Relaxed structures from a DFT study of a free-standing (101) film of 4 cation layers cut from anatase (I41/amd) TiO2; in-plane lattice relaxed, with areas as cut, bare

They can include metastable forms, forms that only their symmetry keeps from distorting, and reference structures, such as a clean host or a free molecule. Many lattices were held, and may come from another functional. Learned potentials proposed many of the starting structures, and made any amorphous part.

A film (16 O and 8 Ti atoms), relaxed in r2SCAN+rVV10 with the lattice free:
24
Lattice="3.7309 0.0003 0 1.8658 5.1403 0 0 0 26.8" pbc="T T F"
O 3.727 3.159 6.981
O 3.727 0.144 7.611
Ti 3.727 4.757 7.849
O 1.862 1.582 8.407
Ti 3.727 1.991 8.396
O 3.727 3.814 9.354
O 3.728 1.567 10.444
Ti 3.729 3.305 11.304
O 1.863 3.726 11.372
O 1.863 0.078 11.921
Ti 3.728 0.479 11.992
O 3.728 2.253 12.84
O 3.729 0.052 13.96
Ti 3.73 1.826 14.808
O 1.864 2.227 14.879
O 3.729 3.719 15.428
Ti 1.863 4.14 15.496
O 3.729 0.739 16.356
O 1.864 3.633 17.446
Ti 3.73 0.316 18.404
O 1.864 0.725 18.393
Ti 1.864 2.69 18.951
O 3.73 2.163 19.189
O 1.865 4.288 19.819
